Relaxed structures from a DFT study of an O vacancy near the interface of Al2O3 on GaN(0001)

They can include metastable forms and reference structures, such as a clean host or a free molecule. Learned potentials proposed many of the starting structures, and made any amorphous part.

A periodic cell (Al104Ga150H8N150O157), relaxed in HSE06:
569
Lattice="11.037 11.47 0 -11.92 11.47 0 -0.3313 -0.3754 23.6772" pbc="T T T"
N -3.622 5.493 0.044
N 0.788 10.08 0.033
N -4.054 16.972 0.045
N 0.356 21.564 0.04
N 2.529 4.009 0.061
N -0.526 4.779 0.123
N -3.173 13.93 0.121
N 8.296 13.924 0.118
N 2.084 15.466 0.075
N -0.962 16.258 0.124
N 0.338 1.691 0.196
N 4.751 6.268 0.18
N -4.524 8.555 0.158
N 6.966 8.558 0.152
N -7.575 9.368 0.187
N 3.902 9.36 0.186
N -5.381 11.645 0.242
N 6.096 11.639 0.232
N -0.107 13.155 0.196
N 4.304 17.733 0.165
N 1.681 7.061 0.26
N -1.445 7.831 0.304
N -2.327 10.888 0.281
N 9.16 10.895 0.271
N 1.244 18.532 0.254
N -1.869 19.308 0.285
Ga -8.931 10.633 0.746
Ga 2.541 10.62 0.738
Ga 4.711 12.947 0.666
Ga -6.758 12.959 0.678
Ga -9.759 13.673 0.697
Ga 1.716 13.656 0.699
Ga -4.561 15.212 0.677
Ga 6.906 15.205 0.675
Ga -7.609 15.94 0.748
Ga 3.867 15.937 0.747
Ga -1.005 3.007 0.774
Ga 1.226 5.238 0.795
Ga -1.904 5.998 0.804
Ga -4.927 6.749 0.772
Ga 3.479 7.571 0.823
Ga 0.336 8.352 0.836
Ga -5.813 9.832 0.832
Ga 5.666 9.825 0.825
Ga -0.517 11.333 0.796
Ga -1.441 14.482 0.776
Ga 0.787 16.711 0.799
Ga -2.339 17.479 0.801
Ga -5.36 18.223 0.774
Ga 3.041 19.045 0.818
Ga -0.095 19.83 0.832
Ga -0.952 22.811 0.799
Ga -2.802 9.086 0.89
Ga 8.689 9.089 0.877
Ga -3.618 12.204 0.856
Ga 7.857 12.197 0.85
N 2.113 2.206 2.671
N -0.979 2.973 2.724
N 4.306 4.492 2.714
N 1.227 5.263 2.74
N -4.95 6.788 2.733
N 6.532 6.79 2.734
N -8.937 10.626 2.71
N 2.538 10.621 2.705
N -0.527 11.374 2.74
N -6.734 12.916 2.669
N 4.74 12.912 2.66
N 1.671 13.671 2.671
N -1.417 14.445 2.727
N -4.522 15.202 2.679
N 6.95 15.199 2.674
N 3.864 15.96 2.711
N 0.788 16.734 2.742
N -0.966 22.847 2.74
N -1.869 6.014 2.754
N 3.436 7.564 2.759
N 0.35 8.331 2.77
N -2.76 9.093 2.813
N 8.725 9.094 2.801
N -5.832 9.857 2.767
N 5.647 9.855 2.761
N -3.631 12.165 2.783
N 7.845 12.162 2.776
N -2.305 17.489 2.752
N 2.996 19.035 2.756
N -0.086 19.803 2.767
Ga -8.488 12.41 3.343
Ga 2.989 12.405 3.341
Ga -6.279 14.69 3.333
Ga 5.195 14.684 3.331
Ga 0.355 1.7 3.358
Ga 2.549 3.979 3.36
Ga -0.537 4.751 3.385
Ga -3.641 5.498 3.361
Ga 4.764 6.275 3.357
Ga 1.671 7.044 3.392
Ga -1.424 7.803 3.391
Ga -4.526 8.569 3.409
Ga 6.958 8.571 3.403
Ga -7.61 9.359 3.374
Ga 3.868 9.358 3.371
Ga 0.794 10.112 3.402
Ga -2.301 10.886 3.403
Ga 9.179 10.886 3.397
Ga -5.412 11.658 3.371
Ga 6.064 11.656 3.365
Ga -0.088 13.167 3.359
Ga -3.193 13.957 3.375
Ga 8.282 13.955 3.369
Ga 2.107 15.445 3.359
Ga -0.977 16.223 3.388
Ga -4.077 16.972 3.361
Ga 4.32 17.743 3.358
Ga 1.232 18.515 3.393
Ga -1.861 19.277 3.389
Ga 0.355 21.584 3.401
N 0.348 1.694 5.316
N 2.541 3.985 5.32
N -0.536 4.75 5.339
N -3.632 5.516 5.314
N 4.76 6.291 5.312
N 1.663 7.042 5.341
N -1.418 7.807 5.342
N 6.968 8.589 5.345
N -7.612 9.355 5.326
N 3.866 9.357 5.323
N 0.783 10.105 5.346
N 9.184 10.881 5.344
N -5.402 11.652 5.321
N 6.076 11.653 5.315
N -8.495 12.406 5.304
N 2.982 12.405 5.301
N -0.094 13.162 5.318
N -3.18 13.94 5.333
N 8.297 13.941 5.325
N -6.276 14.695 5.295
N 5.2 14.693 5.293
N 2.098 15.451 5.319
N -0.977 16.219 5.342
N -4.07 16.987 5.314
N 4.317 17.758 5.313
N 1.223 18.511 5.341
N -1.857 19.278 5.339
N 0.343 21.575 5.344
N -4.515 8.587 5.353
N -2.296 10.881 5.351
Ga 4.317 4.5 5.925
Ga 6.532 6.797 5.949
Ga 3.432 7.568 5.949
Ga -6.733 12.918 5.948
Ga 4.743 12.917 5.949
Ga 3.872 15.967 5.927
Ga -0.088 -0.085 5.987
Ga 2.104 2.202 5.972
Ga -0.972 2.964 5.974
Ga 1.224 5.261 5.985
Ga -1.869 6.023 5.966
Ga -4.95 6.793 5.954
Ga 0.344 8.32 5.987
Ga -2.735 9.091 5.977
Ga 8.746 9.092 5.974
Ga -5.845 9.871 5.965
Ga 5.635 9.87 5.957
Ga -8.934 10.628 5.973
Ga 2.544 10.629 5.974
Ga -0.53 11.386 5.994
Ga -3.634 12.151 5.969
Ga 7.846 12.152 5.961
Ga 1.662 13.669 5.975
Ga -1.41 14.432 5.981
Ga -4.514 15.209 5.955
Ga 6.963 15.207 5.953
Ga 0.784 16.729 5.988
Ga -2.308 17.494 5.967
Ga 2.991 19.035 5.953
Ga -0.097 19.79 5.986
N 2.097 2.201 7.934
N -0.963 2.957 7.935
N -4.067 3.741 7.903
N 4.316 4.513 7.87
N -1.872 6.02 7.916
N -4.939 6.813 7.899
N 6.543 6.817 7.894
N -8.053 7.571 7.903
N 3.426 7.576 7.899
N 0.346 8.312 7.941
N -2.717 9.09 7.927
N -5.849 9.885 7.914
N 5.633 9.883 7.904
N -8.946 10.626 7.922
N 2.532 10.63 7.922
N -11.995 11.373 7.942
N -3.634 12.139 7.925
N 7.852 12.143 7.914
N -6.744 12.922 7.896
N 4.732 12.921 7.896
N 1.653 13.669 7.937
N -1.401 14.421 7.943
N -4.509 15.211 7.908
N 3.87 15.979 7.872
N -2.313 17.492 7.919
N -0.095 19.782 7.94
N -3.155 20.562 7.924
N 1.215 5.263 7.956
N -0.519 11.375 7.951
N 0.775 16.729 7.96
Ga -2.742 2.455 8.541
Ga 2.571 3.985 8.533
Ga -6.711 6.297 8.492
Ga 4.771 6.305 8.484
Ga -4.505 8.617 8.519
Ga 6.978 8.62 8.518
Ga -7.617 9.361 8.541
Ga 3.864 9.367 8.537
Ga -3.183 13.923 8.541
Ga -6.288 14.703 8.508
Ga 5.192 14.704 8.507
Ga 2.128 15.447 8.544
Ga 0.341 1.67 8.612
Ga -0.573 4.751 8.579
Ga -3.635 5.528 8.561
Ga 1.678 7.057 8.574
Ga -1.414 7.788 8.583
Ga -10.69 10.083 8.609
Ga 0.789 10.084 8.611
Ga -2.287 10.879 8.581
Ga 9.194 10.881 8.575
Ga -5.416 11.676 8.571
Ga 6.071 11.673 8.554
Ga -8.495 12.398 8.573
Ga 2.98 12.401 8.585
Ga -0.093 13.138 8.632
Ga -1.016 16.218 8.58
Ga -4.078 17.002 8.559
Ga 1.234 18.525 8.575
Ga -1.855 19.26 8.585
N -6.696 6.316 10.415
N 4.787 6.328 10.406
N -6.294 14.723 10.44
N 5.191 14.726 10.434
N -2.735 2.462 10.479
N 2.603 3.985 10.493
N -3.659 5.535 10.525
N -1.41 7.754 10.535
N -4.497 8.67 10.452
N 6.99 8.675 10.45
N -7.628 9.37 10.482
N 3.855 9.383 10.476
N -2.265 10.886 10.529
N 9.22 10.891 10.521
N -5.452 11.731 10.53
N 6.05 11.723 10.501
N -8.52 12.391 10.529
N 2.957 12.397 10.542
N -3.18 13.927 10.478
N 2.157 15.446 10.505
N -4.108 17.008 10.523
N -1.851 19.227 10.541
N 0.334 1.639 10.603
N -0.598 4.75 10.557
N 1.703 7.03 10.56
N -10.678 10.02 10.575
N 0.802 10.02 10.574
N -0.098 13.104 10.632
N -1.045 16.216 10.556
N 1.255 18.5 10.559
Ga 1.226 5.22 11.009
Ga -4.528 15.192 11.043
Ga 0.782 16.688 11.006
Ga 2.115 2.212 11.142
Ga -1.002 2.937 11.143
Ga -4.087 3.721 11.057
Ga 4.379 4.569 11.063
Ga -4.966 6.869 11.068
Ga 6.513 6.88 11.078
Ga -7.988 7.581 11.088
Ga 3.497 7.596 11.079
Ga -2.709 9.106 11.089
Ga 8.777 9.117 11.093
Ga -5.855 9.923 11.073
Ga 5.631 9.931 11.069
Ga -1.446 14.4 11.146
Ga 3.934 16.023 11.076
Ga 0.339 8.237 11.245
Ga -8.941 10.608 11.205
Ga 2.537 10.613 11.21
Ga -3.643 12.146 11.174
Ga 7.843 12.147 11.171
Ga -6.803 13.009 11.193
Ga 4.709 12.99 11.167
Ga 1.681 13.685 11.207
Ga -1.939 6.026 11.282
Ga -11.986 11.278 11.288
Ga -0.511 11.265 11.299
Ga -2.387 17.496 11.274
Ga -0.102 19.709 11.253
H -3.6 12.104 12.712
H 7.888 12.105 12.711
O 1.116 5.02 12.85
O -4.887 7.369 12.836
O 6.598 7.415 12.838
O 0.662 16.511 12.839
O -7.596 7.491 12.891
O 3.91 7.529 12.875
O -2.41 8.946 12.915
O -6.163 9.975 12.888
O 5.324 10.021 12.883
O 4.365 13.395 12.941
O -4.609 14.834 12.865
O 6.882 14.845 12.881
O 4.312 16.232 12.927
O -7.115 16.289 12.898
O -2.826 20.458 12.925
O 1.856 2.409 12.974
O -7.243 13.515 12.976
O 1.402 13.941 13.045
O -1.05 3.023 13.091
O 0.226 7.843 13.143
O -0.247 10.684 13.095
O -8.914 10.833 13.085
O 2.544 10.815 13.095
O -1.525 14.484 13.082
O -2.88 17.626 13.137
O -0.674 22.213 13.091
O -2.415 6.135 13.153
O -0.203 19.34 13.166
Al -3.335 7.66 13.673
Al -3.762 19.169 13.663
Al 0.595 3.53 13.751
Al -6.181 8.361 13.806
Al 5.304 8.418 13.814
Al -6.295 14.832 13.753
Al 5.158 14.767 13.751
Al 0.072 15.067 13.789
Al -2.734 2.938 13.893
Al 4.066 6.096 13.902
Al 0.897 6.4 13.93
Al -3.199 14.383 13.891
Al 3.58 17.528 13.926
Al 0.397 17.859 13.941
Al -7.329 10.856 13.972
Al 4.147 10.906 13.959
Al -0.924 9.189 14.054
Al -1.331 20.713 14.069
Al 1.129 11.079 14.326
Al -10.336 11.175 14.304
Al -8.921 13.846 14.364
Al 2.391 13.846 14.536
O -3.253 12.806 14.739
O 2.479 6.247 14.751
O -4.527 8.619 14.847
O 6.992 8.649 14.85
O 8.227 12.837 14.758
O -0.726 16.712 14.828
O 1.982 17.674 14.778
O -0.213 5.37 14.915
Al -2.064 5.764 14.938
Al -2.579 17.228 14.919
O -7.231 9.391 14.993
O 4.24 9.427 14.985
O -6.366 11.942 14.976
O 5.101 11.945 15.015
O 3.671 15.037 15.008
O -7.753 15.109 14.984
O -6.379 6.836 15.053
O 5.097 6.889 15.069
O -1.883 7.652 15.117
O -2.262 19.117 15.107
O 0.456 0.815 15.201
O -2.501 4.073 15.172
O 0.688 9.544 15.236
O -2.056 10.246 15.187
O 9.482 10.306 15.226
O -8.821 12.214 15.174
O -0.013 12.207 15.184
O 2.616 12.183 15.207
O -5.235 14.451 15.21
O 6.217 14.467 15.236
O -2.945 15.51 15.177
O 0.286 21.13 15.229
O 1.48 3.135 15.264
Al -1.773 11.961 15.356
Al 9.742 12.046 15.383
O 0.897 14.588 15.361
Al -4.885 12.648 15.573
Al 6.588 12.657 15.585
O -4.391 17.432 15.667
O -3.908 5.987 15.755
Al -3.539 9.658 15.914
Al 8.004 9.664 15.926
Al -5 7.336 16.137
Al 6.526 7.361 16.13
Al -4.012 4.255 16.286
Al -4.461 15.705 16.29
Al 2.67 6.761 16.467
O -4.219 11.114 16.541
O 7.294 11.117 16.538
Al -7.408 12.33 16.481
Al 4.062 12.267 16.508
Al 1.964 17.944 16.532
Al 0.712 2.114 16.604
Al 0.179 13.407 16.632
Al -0.616 16.503 16.629
Al 0.035 5.335 16.689
Al 3.958 9.054 16.663
Al -7.434 9.152 16.682
Al 3.907 15.4 16.738
Al -7.625 15.475 16.714
O -1.098 1.667 16.77
O 0.896 6.939 16.802
O -1.596 12.897 16.827
O -8.926 8.213 16.858
Al 0.828 8.86 16.858
O -2.194 17.294 16.948
O 0.305 17.904 16.949
Al 0.541 20.623 16.888
O -1.624 5.904 17.018
Al -1.974 7.647 17.03
Al -2.284 19.082 17.027
O -3.589 8.326 17.102
O 8.004 8.309 17.077
O -5.771 12.91 17.184
O 5.708 12.889 17.208
O 3.375 13.804 17.291
O -8.101 13.862 17.278
O 3.172 5.278 17.382
O -6.193 8.033 17.358
O 5.38 8.081 17.361
O -0.852 8.93 17.45
O -7.509 10.765 17.445
O -6.021 15.995 17.355
O 5.48 15.972 17.381
O 2.799 16.669 17.422
O -1.133 20.377 17.434
O 0.272 3.787 17.481
O 3.968 10.701 17.457
O -0.477 14.993 17.511
O -2.95 3.882 17.76
O -3.415 15.288 17.768
Al -1.982 2.474 18.015
Al -2.341 13.93 18.015
Al -4.77 11.848 18.065
Al 6.708 11.807 18.057
O 1.069 12.808 18.092
O -10.417 12.934 18.132
O 1.523 9.701 18.372
O -9.922 9.893 18.473
Al -2.405 5.382 18.723
O 8.064 12.643 18.721
O -3.417 12.657 18.747
Al -2.858 16.828 18.692
Al -8.582 13.811 18.978
Al 2.849 13.76 18.976
O -2.218 18.68 18.985
O -1.832 7.237 19.077
Al -6.424 7.678 19.079
Al 5.081 7.675 19.051
Al 1.095 11.364 19.135
Al -1.628 20.809 19.105
Al -1.253 9.289 19.154
O -5.585 10.815 19.239
O 5.923 10.778 19.244
Al -10.379 11.496 19.196
Al -6.023 16.104 19.179
Al 5.445 16.105 19.206
Al 0.352 3.508 19.335
Al 4.107 10.621 19.339
Al -7.401 10.665 19.348
O -0.633 10.995 19.304
O 1.683 15.125 19.342
O -1.065 22.534 19.283
O -0.917 2.258 19.428
O 2.191 3.69 19.408
Al 2.926 5.347 19.357
O -6.835 6.009 19.435
O 4.65 6.006 19.4
O 1.619 6.619 19.445
O -7.745 8.826 19.415
O 3.73 8.786 19.417
O -2.818 10.141 19.41
O 8.701 10.133 19.37
Al -0.14 14.935 19.391
O -1.213 16.426 19.445
Al 2.484 16.774 19.374
O -0.777 4.975 19.476
O -1.352 13.655 19.501
O 1.242 18.116 19.474
O 2.943 12.022 19.572
O -8.527 12.089 19.589
Al 1.493 19.928 19.644
O -3.946 5.198 19.716
Al 1.926 8.411 19.652
Al -2.056 11.967 19.68
Al 9.437 12.011 19.673
O -7.072 14.73 19.678
O 4.357 14.736 19.675
O -4.386 16.673 19.701
Al -0.634 18.137 19.797
Al -0.236 6.675 19.876
O -5.003 8.117 19.949
Al -4.397 9.712 19.888
Al 7.131 9.675 19.863
O 6.493 8.095 19.95
O 0.099 8.498 20.1
O -0.329 19.982 20.06
O 1.153 11.127 21.097
O -10.344 11.211 21.134
O 0.539 3.627 21.294
O 3.048 5.17 21.305
O -7.513 10.628 21.317
O 3.98 10.598 21.313
O 6.29 13.562 21.346
O 0.091 15.096 21.311
O 2.605 16.581 21.299
O -2.595 12.104 21.418
O 8.892 12.123 21.399
O -5.177 13.562 21.366
O 2.037 8.609 21.47
O -9.449 8.667 21.465
O 2.948 13.725 21.525
O -6.112 16.249 21.546
O 5.358 16.236 21.534
O -1.135 17.794 21.545
O -2.521 3.854 21.59
O -0.716 6.315 21.595
O 7.259 9.757 21.632
O -8.497 13.761 21.555
Al -6.666 14.417 21.564
Al 4.791 14.405 21.552
O -2.954 15.333 21.588
Al -3.885 5.127 21.658
O -3.483 6.92 21.738
O -6.667 7.642 21.744
O -1.472 9.252 21.745
O -4.264 9.768 21.655
Al -8.756 11.937 21.681
Al 2.715 11.893 21.652
Al -4.317 16.603 21.651
O -3.893 18.393 21.727
O -1.876 20.743 21.74
Al 2.245 3.656 21.831
O 4.835 7.639 21.75
Al 0.473 9.566 21.762
Al 0.039 21.081 21.769
Al -0.871 4.506 21.913
Al -4.865 8.074 21.898
Al 6.635 8.071 21.892
Al -3.564 13.608 21.911
Al 7.897 13.61 21.914
Al 1.79 15.094 21.861
Al -1.311 15.997 21.917
Al 4.483 5.898 21.997
Al -7.825 9.012 22.009
Al 3.659 8.987 22.007
Al 4.029 17.36 21.978
Al -2.726 10.478 22.137
Al 8.777 10.489 22.127
Al -2.284 19.002 22.136
Al -1.879 7.524 22.16
H -0.015 1.297 22.855
H 1.353 6.716 22.919
H -5.673 11.239 22.901
H 5.802 11.23 22.891
H -0.468 12.762 22.855
H 0.907 18.184 22.914
N 2.645 11.971 23.639
N 4.81 14.329 23.647
N -8.825 11.986 23.655
N -6.655 14.339 23.662
